Relaxed structures from a DFT study of Rh on Cu's site at the extrinsic stacking fault on (111) in Cu (Fm-3m)

They can include metastable forms and reference structures, such as a clean host or a free molecule. Learned potentials proposed many of the starting structures, and made any amorphous part.

A guest at one site (Cu155Rh), relaxed in r2SCAN:
156
Lattice="7.5852 -4.3793 0 0 8.7586 0 0 0 26.8477" pbc="T T T"
Cu 5.057 -2.92 2.055
Cu 1.264 -0.73 2.055
Cu 3.792 -0.73 2.055
Cu 6.321 -0.73 2.057
Cu 0 1.46 2.055
Cu 2.528 1.46 2.057
Cu 5.057 1.46 2.055
Cu 1.264 3.649 2.055
Cu 3.793 3.649 2.055
Cu 6.321 3.65 2.057
Cu 0 5.839 2.055
Cu 2.528 5.839 2.057
Cu 6.321 -3.648 4.117
Cu 2.528 -1.46 4.119
Cu 5.055 -1.46 4.117
Cu 1.264 0.73 4.117
Cu 3.792 0.73 4.117
Cu 6.321 0.731 4.117
Cu 0 2.919 4.119
Cu 2.528 2.919 4.117
Cu 5.057 2.919 4.119
Cu 1.263 5.108 4.117
Cu 3.794 5.108 4.117
Cu 0.001 7.298 4.117
Cu 6.319 -2.188 6.181
Cu 0 0 6.178
Cu 2.528 0 6.179
Cu 5.057 0 6.178
Cu 7.583 0.001 6.181
Cu 1.264 2.19 6.179
Cu 3.793 2.19 6.179
Cu 6.323 2.191 6.181
Cu 2.528 4.379 6.178
Cu 5.059 4.38 6.181
Cu 1.265 6.566 6.181
Cu 3.792 6.566 6.181
Cu 5.057 -2.92 8.244
Cu 7.581 -2.919 8.237
Cu 3.794 -0.734 8.237
Cu 6.321 -0.73 8.246
Cu 2.528 1.46 8.239
Cu 5.061 1.46 8.237
Cu 6.321 3.65 8.246
Cu 1.262 3.652 8.237
Cu 3.795 3.652 8.237
Cu 0 5.839 8.244
Cu 2.528 5.839 8.246
Cu 1.263 8.025 8.237
Cu 2.528 -1.46 10.314
Cu 5.06 -1.463 10.313
Cu 1.252 0.723 10.289
Cu 3.805 0.723 10.289
Cu 6.325 0.728 10.313
Cu 0 2.92 10.314
Cu 2.528 2.934 10.289
Cu 5.057 2.92 10.314
Cu 7.582 2.917 10.313
Cu 1.264 5.114 10.313
Cu 3.793 5.114 10.313
Cu 6.317 5.108 10.313
Cu 5.057 -2.92 12.387
Cu 7.559 -2.92 12.387
Cu 3.806 -0.753 12.387
Cu 6.321 -0.73 12.387
Rh 2.528 1.46 12.387
Cu 5.083 1.46 12.387
Cu 6.321 3.649 12.387
Cu 1.251 3.672 12.387
Cu 3.806 3.672 12.387
Cu 0 5.839 12.387
Cu 2.528 5.839 12.387
Cu 1.251 8.006 12.387
Cu 6.317 -2.188 14.461
Cu 0 0 14.459
Cu 2.528 -0.014 14.484
Cu 5.057 0 14.459
Cu 7.582 0.003 14.461
Cu 1.252 2.197 14.484
Cu 3.805 2.197 14.484
Cu 6.325 2.191 14.461
Cu 2.528 4.379 14.459
Cu 5.06 4.382 14.461
Cu 1.264 6.565 14.461
Cu 3.793 6.565 14.461
Cu 5.057 -2.92 16.529
Cu 7.581 -2.92 16.536
Cu 3.795 -0.733 16.536
Cu 6.321 -0.73 16.527
Cu 2.528 1.46 16.534
Cu 5.061 1.459 16.536
Cu 6.321 3.649 16.527
Cu 1.263 3.653 16.536
Cu 3.794 3.653 16.536
Cu 0 5.839 16.529
Cu 2.528 5.84 16.527
Cu 1.262 8.026 16.536
Cu 2.528 -1.46 18.595
Cu 5.059 -1.461 18.592
Cu 1.264 0.73 18.594
Cu 3.793 0.73 18.594
Cu 6.323 0.728 18.592
Cu 0 2.92 18.595
Cu 2.528 2.92 18.594
Cu 5.057 2.92 18.595
Cu 7.583 2.918 18.592
Cu 1.265 5.112 18.592
Cu 3.792 5.112 18.592
Cu 6.319 5.108 18.592
Cu 3.794 -2.189 20.656
Cu 6.321 -2.191 20.656
Cu 0 0 20.654
Cu 2.528 0 20.656
Cu 5.057 0 20.654
Cu 1.264 2.19 20.656
Cu 3.792 2.19 20.656
Cu 6.321 2.188 20.656
Cu 0.001 4.38 20.656
Cu 2.528 4.379 20.654
Cu 5.055 4.38 20.656
Cu 1.263 6.57 20.656
Cu 5.057 -2.92 22.718
Cu 1.264 -0.73 22.718
Cu 3.793 -0.73 22.718
Cu 6.321 -0.73 22.716
Cu 0 1.46 22.718
Cu 2.528 1.46 22.716
Cu 5.057 1.46 22.718
Cu 1.264 3.649 22.718
Cu 3.792 3.649 22.718
Cu 6.321 3.649 22.716
Cu 0 5.839 22.718
Cu 2.528 5.839 22.716
Cu 6.321 -3.649 24.779
Cu 2.528 -1.46 24.78
Cu 5.056 -1.46 24.779
Cu 1.265 0.73 24.779
Cu 3.792 0.73 24.779
Cu 6.321 0.73 24.779
Cu 0 2.919 24.78
Cu 2.528 2.919 24.779
Cu 5.057 2.919 24.78
Cu 1.264 5.109 24.779
Cu 3.793 5.109 24.779
Cu 0 7.299 24.779
Cu 3.793 -2.189 26.841
Cu 6.321 -2.19 26.841
Cu 0 0 26.841
Cu 2.528 0 26.842
Cu 5.057 0 26.841
Cu 1.265 2.189 26.842
Cu 3.792 2.189 26.842
Cu 6.321 2.189 26.841
Cu 0 4.379 26.841
Cu 2.528 4.379 26.841
Cu 5.056 4.379 26.841
Cu 1.264 6.569 26.841

A guest at one site (Cu155Rh), relaxed in r2SCAN:
156
Lattice="7.5852 -4.3793 0 0 8.7586 0 0 0 26.8477" pbc="T T T"
Cu 7.584 -2.919 2.053
Cu 3.792 -0.73 2.053
Cu 6.321 -0.729 2.055
Cu 2.529 1.46 2.053
Cu 5.058 1.459 2.055
Cu 7.584 1.459 2.055
Cu 1.264 3.649 2.053
Cu 6.321 3.65 2.053
Cu 3.793 3.65 2.055
Cu 2.529 5.838 2.055
Cu 5.056 5.839 2.055
Cu 1.264 8.028 2.053
Cu 6.32 -3.649 4.114
Cu 5.055 -1.459 4.117
Cu 7.584 -1.459 4.114
Cu 1.264 0.73 4.109
Cu 3.793 0.73 4.114
Cu 6.321 0.73 4.122
Cu 2.529 2.92 4.114
Cu 5.059 2.921 4.117
Cu 1.264 5.107 4.117
Cu 3.793 5.109 4.122
Cu 0 7.298 4.114
Cu 2.528 7.298 4.114
Cu 3.789 -2.187 6.183
Cu 6.317 -2.187 6.175
Cu -0.001 0 6.17
Cu 2.529 0 6.17
Cu 5.053 0.002 6.183
Cu 1.264 2.191 6.17
Cu 3.797 2.192 6.175
Cu 6.325 2.192 6.183
Cu 0 4.375 6.183
Cu 2.529 4.375 6.183
Cu 5.061 4.382 6.183
Cu 1.264 6.564 6.175
Cu 5.05 -2.914 8.243
Cu 7.572 -2.912 8.218
Cu 3.785 -0.726 8.249
Cu 6.313 -0.727 8.243
Cu 2.542 1.468 8.218
Cu 5.063 1.465 8.243
Cu 1.264 3.641 8.249
Cu 3.801 3.652 8.243
Cu 6.328 3.654 8.249
Cu 0.002 5.831 8.243
Cu 2.527 5.831 8.243
Cu 1.264 8.013 8.218
Cu 5.044 -1.452 10.319
Cu 7.561 -1.44 10.319
Rh 1.264 0.73 10.32
Cu 3.822 0.741 10.319
Cu 6.321 0.73 10.319
Cu 2.552 2.939 10.319
Cu 5.07 2.927 10.319
Cu 7.58 2.889 10.319
Cu 1.264 5.094 10.319
Cu 3.793 5.109 10.319
Cu 6.292 5.12 10.319
Cu 2.533 7.268 10.319
Cu 5.05 -2.914 12.393
Cu 7.571 -2.912 12.419
Cu 3.786 -0.726 12.387
Cu 6.313 -0.727 12.393
Cu 2.542 1.468 12.419
Cu 5.063 1.465 12.393
Cu 1.264 3.642 12.387
Cu 3.801 3.652 12.393
Cu 6.328 3.653 12.387
Cu 0.002 5.831 12.393
Cu 2.527 5.831 12.393
Cu 1.264 8.013 12.419
Cu 3.79 -2.188 14.458
Cu 6.317 -2.187 14.466
Cu 2.529 -0.001 14.47
Cu 5.053 0.002 14.458
Cu 1.264 2.191 14.47
Cu 3.796 2.192 14.466
Cu 6.324 2.192 14.458
Cu 0 4.376 14.458
Cu 2.528 4.376 14.458
Cu 5.06 4.381 14.458
Cu 7.584 4.379 14.47
Cu 1.264 6.565 14.466
Cu 5.055 -2.919 16.529
Cu 1.264 -0.73 16.532
Cu 3.795 -0.731 16.531
Cu 6.319 -0.728 16.529
Cu 0 1.46 16.532
Cu 2.528 1.46 16.532
Cu 5.059 1.46 16.529
Cu 6.319 3.648 16.531
Cu 1.264 3.652 16.531
Cu 3.794 3.651 16.529
Cu -0.001 5.837 16.529
Cu 2.529 5.837 16.529
Cu 6.32 -3.649 18.59
Cu 2.529 -1.461 18.59
Cu 5.057 -1.46 18.592
Cu 1.264 0.73 18.592
Cu 3.794 0.73 18.59
Cu 6.321 0.73 18.593
Cu 0 2.92 18.59
Cu 2.529 2.92 18.59
Cu 5.056 2.919 18.592
Cu 1.264 5.11 18.592
Cu 3.793 5.109 18.593
Cu -0.001 7.298 18.59
Cu 3.793 -2.189 20.654
Cu 6.321 -2.19 20.654
Cu 0 0 20.652
Cu 2.528 0 20.652
Cu 5.056 0 20.654
Cu 1.264 2.19 20.652
Cu 3.792 2.189 20.654
Cu 6.321 2.19 20.654
Cu 0 4.379 20.654
Cu 2.528 4.379 20.654
Cu 5.057 4.379 20.654
Cu 1.264 6.569 20.654
Cu 5.057 -2.92 22.715
Cu 1.264 -0.729 22.715
Cu 3.792 -0.73 22.715
Cu 6.321 -0.73 22.715
Cu 0.001 1.459 22.715
Cu 2.528 1.459 22.715
Cu 5.057 1.459 22.715
Cu 1.264 3.649 22.715
Cu 3.792 3.65 22.715
Cu 6.321 3.65 22.715
Cu 0 5.839 22.715
Cu 2.529 5.839 22.715
Cu 6.321 -3.649 24.778
Cu 2.528 -1.46 24.778
Cu 5.056 -1.46 24.776
Cu 1.264 0.73 24.778
Cu 3.793 0.73 24.778
Cu 6.321 0.73 24.778
Cu 0 2.919 24.778
Cu 2.529 2.919 24.778
Cu 5.057 2.92 24.776
Cu 1.264 5.109 24.776
Cu 3.793 5.109 24.778
Cu 0 7.299 24.778
Cu 3.793 -2.189 26.839
Cu 6.32 -2.189 26.84
Cu 0 0 26.839
Cu 2.528 0 26.839
Cu 5.057 0 26.839
Cu 1.264 2.189 26.839
Cu 3.793 2.19 26.84
Cu 6.321 2.19 26.839
Cu 0 4.379 26.839
Cu 2.528 4.379 26.839
Cu 5.057 4.379 26.839
Cu 1.264 6.568 26.84

A guest at one site (Cu155Rh), relaxed in r2SCAN:
156
Lattice="7.5852 -4.3793 0 0 8.7586 0 0 0 26.8477" pbc="T T T"
Cu 2.528 1.46 2.047
Cu 5.057 -2.92 2.057
Cu 1.265 -0.731 2.051
Cu 3.792 -0.731 2.051
Cu 6.319 -0.729 2.052
Cu 0 1.461 2.051
Cu 5.057 1.461 2.051
Cu 1.263 3.649 2.051
Cu 3.794 3.649 2.051
Cu 6.323 3.651 2.052
Cu 0 5.839 2.057
Cu 2.528 5.837 2.052
Cu 6.324 -3.647 4.118
Cu 5.053 -1.458 4.118
Cu 7.58 -1.457 4.111
Cu 1.263 0.729 4.108
Cu 3.793 0.729 4.108
Cu 6.318 0.732 4.118
Cu 2.528 2.921 4.108
Cu 5.062 2.922 4.111
Cu 1.264 5.105 4.118
Cu 3.793 5.105 4.118
Cu 0.004 7.3 4.118
Cu 2.528 7.293 4.111
Cu 6.315 -2.187 6.181
Cu 0.002 0.001 6.184
Cu 2.528 -0.017 6.155
Cu 5.054 0.001 6.184
Cu 7.58 0.003 6.181
Cu 1.249 2.198 6.155
Cu 3.808 2.198 6.155
Cu 6.327 2.193 6.181
Cu 2.528 4.376 6.184
Cu 5.062 4.383 6.181
Cu 1.264 6.562 6.181
Cu 3.793 6.562 6.181
Rh 2.528 1.46 8.243
Cu 5.057 -2.92 8.25
Cu 7.558 -2.918 8.25
Cu 3.805 -0.754 8.25
Cu 6.319 -0.729 8.251
Cu 5.084 1.461 8.25
Cu 1.25 3.672 8.25
Cu 3.807 3.672 8.25
Cu 6.322 3.65 8.251
Cu 0 5.839 8.25
Cu 2.528 5.837 8.251
Cu 1.252 8.005 8.25
Cu 2.528 -1.46 10.323
Cu 5.06 -1.463 10.326
Cu 1.253 0.723 10.346
Cu 3.804 0.723 10.346
Cu 6.325 0.728 10.326
Cu 0 2.92 10.323
Cu 2.528 2.933 10.346
Cu 5.057 2.92 10.323
Cu 7.582 2.917 10.326
Cu 1.263 5.114 10.326
Cu 3.793 5.114 10.326
Cu 6.317 5.108 10.326
Cu 5.057 -2.92 12.394
Cu 7.581 -2.92 12.398
Cu 3.794 -0.733 12.398
Cu 6.321 -0.73 12.391
Cu 2.528 1.46 12.395
Cu 5.06 1.46 12.398
Cu 6.321 3.649 12.391
Cu 1.262 3.653 12.398
Cu 3.794 3.653 12.398
Cu 0 5.839 12.394
Cu 2.528 5.839 12.391
Cu 1.262 8.026 12.398
Cu 6.319 -2.188 14.461
Cu 0 0 14.463
Cu 2.528 0 14.461
Cu 5.057 0 14.463
Cu 7.583 0.001 14.461
Cu 1.264 2.19 14.461
Cu 3.793 2.19 14.461
Cu 6.323 2.191 14.461
Cu 2.528 4.38 14.463
Cu 5.059 4.38 14.461
Cu 1.265 6.567 14.461
Cu 3.792 6.567 14.461
Cu 5.057 -2.92 16.531
Cu 1.264 -0.731 16.527
Cu 3.792 -0.731 16.527
Cu 6.321 -0.73 16.529
Cu -0.001 1.46 16.527
Cu 2.528 1.46 16.528
Cu 5.057 1.46 16.527
Cu 1.263 3.65 16.527
Cu 3.793 3.65 16.527
Cu 6.321 3.649 16.529
Cu 0 5.839 16.531
Cu 2.528 5.839 16.529
Cu 6.322 -3.65 18.59
Cu 2.528 -1.459 18.59
Cu 5.056 -1.459 18.59
Cu 1.264 0.73 18.588
Cu 3.793 0.73 18.588
Cu 6.32 0.73 18.59
Cu 0 2.919 18.59
Cu 2.528 2.92 18.588
Cu 5.057 2.919 18.59
Cu 1.265 5.109 18.59
Cu 3.792 5.109 18.59
Cu 0 7.3 18.59
Cu 3.793 -2.19 20.651
Cu 6.321 -2.19 20.651
Cu 0.001 0 20.652
Cu 2.528 0.001 20.651
Cu 5.056 0 20.652
Cu 1.265 2.189 20.651
Cu 3.792 2.189 20.651
Cu 6.321 2.189 20.651
Cu 0 4.38 20.651
Cu 2.528 4.378 20.652
Cu 5.057 4.38 20.651
Cu 1.264 6.569 20.651
Cu 5.057 -2.92 22.714
Cu 1.265 -0.73 22.713
Cu 3.792 -0.73 22.713
Cu 6.321 -0.73 22.712
Cu 0 1.46 22.713
Cu 2.528 1.46 22.714
Cu 5.057 1.46 22.713
Cu 1.264 3.649 22.713
Cu 3.793 3.649 22.713
Cu 6.321 3.65 22.712
Cu 0 5.839 22.714
Cu 2.528 5.839 22.712
Cu 6.321 -3.65 24.775
Cu 2.528 -1.46 24.776
Cu 5.057 -1.459 24.775
Cu 1.264 0.73 24.775
Cu 3.793 0.73 24.775
Cu 6.321 0.73 24.775
Cu 0 2.92 24.776
Cu 2.528 2.919 24.775
Cu 5.057 2.92 24.776
Cu 1.264 5.109 24.775
Cu 3.792 5.109 24.775
Cu 0 7.299 24.775
Cu 3.793 -2.19 26.838
Cu 6.32 -2.19 26.838
Cu 0 0 26.837
Cu 2.528 0 26.836
Cu 5.056 0 26.837
Cu 1.264 2.19 26.836
Cu 3.793 2.19 26.836
Cu 6.322 2.189 26.838
Cu 0 4.38 26.838
Cu 2.528 4.379 26.837
Cu 5.057 4.38 26.838
Cu 1.264 6.569 26.838

A guest at one site (Cu155Rh), relaxed in r2SCAN:
156
Lattice="7.5852 -4.3793 0 0 8.7586 0 0 0 26.8477" pbc="T T T"
Cu 5.057 -2.92 2.059
Cu 7.558 -2.92 2.059
Cu 3.806 -0.754 2.059
Cu 6.321 -0.73 2.059
Rh 2.528 1.46 2.059
Cu 5.084 1.46 2.059
Cu 6.321 3.649 2.059
Cu 1.251 3.673 2.059
Cu 3.806 3.673 2.059
Cu 0 5.839 2.059
Cu 2.528 5.839 2.059
Cu 1.25 8.005 2.059
Cu 2.528 -1.457 4.126
Cu 5.062 -1.463 4.129
Cu 6.327 0.727 4.129
Cu 0.002 2.918 4.126
Cu 5.055 2.918 4.126
Cu 7.58 2.916 4.129
Cu 1.264 5.116 4.129
Cu 3.793 5.116 4.129
Cu 6.315 5.106 4.129
Cu 1.25 0.722 4.152
Cu 3.807 0.722 4.152
Cu 2.528 2.936 4.152
Cu 3.793 -2.186 6.192
Cu 6.324 -2.192 6.192
Cu 2.528 -0.001 6.201
Cu 5.061 -0.003 6.198
Cu 1.264 2.19 6.201
Cu 3.793 2.19 6.201
Cu 6.318 2.187 6.192
Cu 0.003 4.378 6.192
Cu 2.528 4.385 6.198
Cu 5.053 4.378 6.192
Cu 7.581 4.377 6.198
Cu 1.264 6.573 6.192
Cu 5.057 -2.92 8.252
Cu 1.263 -0.73 8.257
Cu 3.793 -0.73 8.257
Cu 6.323 -0.731 8.256
Cu 0 1.459 8.257
Cu 2.528 1.46 8.261
Cu 5.057 1.459 8.257
Cu 1.265 3.65 8.257
Cu 3.792 3.65 8.257
Cu 6.319 3.648 8.256
Cu 0 5.839 8.252
Cu 2.528 5.841 8.256
Cu 6.321 -3.649 10.323
Cu 2.528 -1.46 10.324
Cu 5.056 -1.46 10.323
Cu 1.264 0.73 10.326
Cu 3.793 0.73 10.326
Cu 6.321 0.73 10.323
Cu 0 2.919 10.324
Cu 2.528 2.92 10.326
Cu 5.057 2.919 10.324
Cu 1.264 5.109 10.323
Cu 3.793 5.109 10.323
Cu 0 7.298 10.323
Cu 5.057 -2.92 12.389
Cu 1.264 -0.73 12.39
Cu 3.793 -0.73 12.39
Cu 6.32 -0.729 12.389
Cu 0 1.46 12.39
Cu 2.528 1.46 12.389
Cu 5.057 1.46 12.39
Cu 1.264 3.65 12.39
Cu 3.793 3.65 12.39
Cu 6.322 3.65 12.389
Cu 0 5.839 12.389
Cu 2.528 5.838 12.389
Cu 3.793 -2.19 14.455
Cu 6.321 -2.19 14.455
Cu 0.001 0 14.456
Cu 2.528 0.001 14.455
Cu 5.056 0 14.456
Cu 1.265 2.189 14.455
Cu 3.792 2.189 14.455
Cu 6.321 2.189 14.455
Cu 0 4.379 14.455
Cu 2.528 4.378 14.456
Cu 5.057 4.379 14.455
Cu 1.264 6.569 14.455
Cu 5.057 -2.92 16.523
Cu 1.264 -0.73 16.523
Cu 3.792 -0.73 16.523
Cu 6.321 -0.73 16.521
Cu 0 1.46 16.523
Cu 2.528 1.46 16.524
Cu 5.057 1.46 16.523
Cu 1.264 3.649 16.523
Cu 3.793 3.649 16.523
Cu 6.321 3.649 16.521
Cu 0 5.839 16.523
Cu 2.528 5.839 16.521
Cu 6.321 -3.65 18.583
Cu 2.528 -1.46 18.584
Cu 5.057 -1.46 18.583
Cu 1.264 0.73 18.583
Cu 3.793 0.73 18.583
Cu 6.321 0.73 18.583
Cu 0 2.92 18.584
Cu 2.528 2.92 18.583
Cu 5.057 2.92 18.584
Cu 1.264 5.109 18.583
Cu 3.792 5.109 18.583
Cu 0 7.299 18.583
Cu 3.793 -2.19 20.646
Cu 6.32 -2.19 20.646
Cu 0 0 20.645
Cu 2.528 0 20.644
Cu 5.056 0 20.645
Cu 1.264 2.19 20.644
Cu 3.793 2.19 20.644
Cu 6.321 2.189 20.646
Cu 0 4.38 20.646
Cu 2.528 4.379 20.645
Cu 5.057 4.38 20.646
Cu 1.263 6.569 20.646
Cu 5.057 -2.92 22.712
Cu 1.265 -0.73 22.706
Cu 3.792 -0.73 22.706
Cu 6.319 -0.729 22.707
Cu 0 1.461 22.706
Cu 2.528 1.46 22.703
Cu 5.057 1.461 22.706
Cu 1.263 3.649 22.706
Cu 3.793 3.649 22.706
Cu 6.323 3.65 22.707
Cu 0 5.839 22.712
Cu 2.528 5.837 22.707
Cu 6.324 -3.647 24.773
Cu 5.053 -1.458 24.773
Cu 7.581 -1.457 24.768
Cu 1.264 0.73 24.765
Cu 3.793 0.73 24.765
Cu 6.318 0.732 24.773
Cu 2.528 2.92 24.765
Cu 5.061 2.922 24.768
Cu 1.264 5.105 24.773
Cu 3.793 5.105 24.773
Cu 0.003 7.3 24.773
Cu 2.528 7.294 24.768
Cu 6.315 -2.187 26.836
Cu 0.002 0.001 26.839
Cu 2.528 -0.017 26.813
Cu 5.055 0.001 26.839
Cu 7.58 0.003 26.836
Cu 1.25 2.198 26.813
Cu 3.807 2.198 26.813
Cu 6.327 2.193 26.836
Cu 2.528 4.377 26.839
Cu 5.062 4.383 26.836
Cu 1.264 6.562 26.836
Cu 3.793 6.562 26.836

A guest at one site (Cu155Rh), relaxed in r2SCAN:
156
Lattice="7.5852 -4.3793 0 0 8.7586 0 0 0 26.8477" pbc="T T T"
Cu 5.059 -2.921 2.062
Cu 1.279 -0.738 2.088
Cu 3.798 -0.733 2.065
Cu 6.321 -0.723 2.065
Cu 0 1.476 2.088
Cu 2.526 1.459 2.062
Cu 5.051 1.456 2.065
Cu 3.787 3.646 2.065
Cu 6.307 3.641 2.088
Cu 1.264 3.656 2.065
Cu 0 5.841 2.062
Cu 2.534 5.836 2.065
Cu 6.32 -3.649 4.136
Cu 2.533 -1.462 4.133
Cu 5.06 -1.461 4.128
Cu 1.265 0.73 4.136
Cu 3.79 0.728 4.128
Cu 6.321 0.734 4.128
Cu 0 2.925 4.133
Cu 2.525 2.918 4.128
Cu 5.052 2.917 4.133
Cu 1.265 5.113 4.128
Cu 3.796 5.107 4.128
Cu 0 7.298 4.136
Cu 3.794 -2.191 6.193
Cu 6.322 -2.189 6.194
Cu 0 0 6.198
Cu 2.529 -0.001 6.194
Cu 5.057 0 6.188
Cu 1.264 2.19 6.194
Cu 3.791 2.189 6.193
Cu 6.32 2.19 6.194
Cu 0 4.381 6.193
Cu 2.528 4.379 6.188
Cu 5.057 4.379 6.194
Cu 1.265 6.569 6.194
Cu 5.057 -2.92 8.255
Cu 1.265 -0.73 8.256
Cu 3.793 -0.729 8.254
Cu 6.32 -0.73 8.254
Cu 0 1.46 8.256
Cu 2.528 1.46 8.255
Cu 5.057 1.459 8.254
Cu 1.265 3.65 8.254
Cu 3.792 3.65 8.254
Cu 6.321 3.649 8.256
Cu 0 5.84 8.255
Cu 2.528 5.838 8.254
Cu 6.321 -3.649 10.322
Cu 2.529 -1.46 10.321
Cu 5.057 -1.46 10.322
Cu 1.264 0.73 10.322
Cu 3.792 0.73 10.322
Cu 6.321 0.73 10.322
Cu 0 2.92 10.321
Cu 2.529 2.919 10.322
Cu 5.056 2.919 10.321
Cu 1.264 5.109 10.322
Cu 3.793 5.11 10.322
Cu 0 7.299 10.322
Cu 5.057 -2.919 12.388
Cu 1.264 -0.73 12.388
Cu 3.792 -0.729 12.387
Cu 6.321 -0.73 12.387
Cu 0 1.459 12.388
Cu 2.528 1.46 12.388
Cu 5.057 1.46 12.387
Cu 1.265 3.649 12.387
Cu 6.321 3.65 12.388
Cu 3.793 3.65 12.387
Cu 0 5.839 12.388
Cu 2.528 5.839 12.387
Cu 3.792 -2.189 14.452
Cu 6.321 -2.19 14.454
Cu 0 0 14.455
Cu 2.528 0 14.454
Cu 5.057 0 14.454
Cu 1.265 2.189 14.454
Cu 3.793 2.19 14.452
Cu 6.321 2.189 14.454
Cu 0 4.379 14.452
Cu 2.528 4.379 14.454
Cu 5.057 4.38 14.454
Cu 1.264 6.569 14.454
Cu 5.056 -2.919 16.521
Cu 1.264 -0.73 16.52
Cu 3.792 -0.73 16.52
Cu 6.321 -0.73 16.52
Cu 0 1.46 16.52
Cu 2.529 1.46 16.521
Cu 5.057 1.46 16.52
Cu 1.264 3.649 16.52
Cu 3.793 3.649 16.52
Cu 6.321 3.649 16.52
Cu 0 5.839 16.521
Cu 2.529 5.839 16.52
Cu 6.321 -3.649 18.58
Cu 2.528 -1.46 18.581
Cu 5.057 -1.459 18.582
Cu 1.265 0.73 18.58
Cu 3.793 0.729 18.582
Cu 6.32 0.73 18.582
Cu 0 2.919 18.581
Cu 2.528 2.92 18.582
Cu 5.057 2.92 18.581
Cu 1.265 5.109 18.582
Cu 3.792 5.109 18.582
Cu 0 7.298 18.58
Cu 3.791 -2.189 20.644
Cu 6.32 -2.19 20.643
Cu 0 0 20.639
Cu 2.529 0.001 20.643
Cu 5.057 0 20.649
Cu 1.265 2.19 20.643
Cu 3.794 2.191 20.644
Cu 6.321 2.189 20.643
Cu 0 4.377 20.644
Cu 2.528 4.379 20.649
Cu 5.057 4.38 20.643
Cu 1.264 6.568 20.643
Cu 5.052 -2.917 22.703
Cu 1.265 -0.73 22.7
Cu 3.79 -0.728 22.709
Cu 6.321 -0.734 22.709
Cu 0 1.461 22.7
Cu 2.533 1.462 22.703
Cu 5.06 1.461 22.709
Cu 1.265 3.646 22.709
Cu 6.32 3.649 22.7
Cu 3.796 3.652 22.709
Cu 0 5.834 22.703
Cu 2.525 5.841 22.709
Cu 6.307 -3.641 24.749
Cu 1.279 0.738 24.749
Cu 0 7.282 24.749
Cu 2.526 -1.459 24.775
Cu 5.051 -1.456 24.772
Cu 3.798 0.733 24.772
Cu 6.321 0.723 24.772
Cu 0 2.917 24.775
Cu 2.534 2.923 24.772
Cu 5.059 2.921 24.775
Cu 1.264 5.103 24.772
Cu 3.787 5.112 24.772
Cu 3.793 -2.19 26.842
Cu 6.307 -2.166 26.842
Rh 0 0 26.842
Cu 2.556 0 26.842
Cu 5.057 0 26.842
Cu 1.278 2.213 26.842
Cu 3.793 2.19 26.842
Cu 6.307 2.166 26.842
Cu 0 4.379 26.842
Cu 2.528 4.379 26.842
Cu 5.029 4.379 26.842
Cu 1.278 6.545 26.842
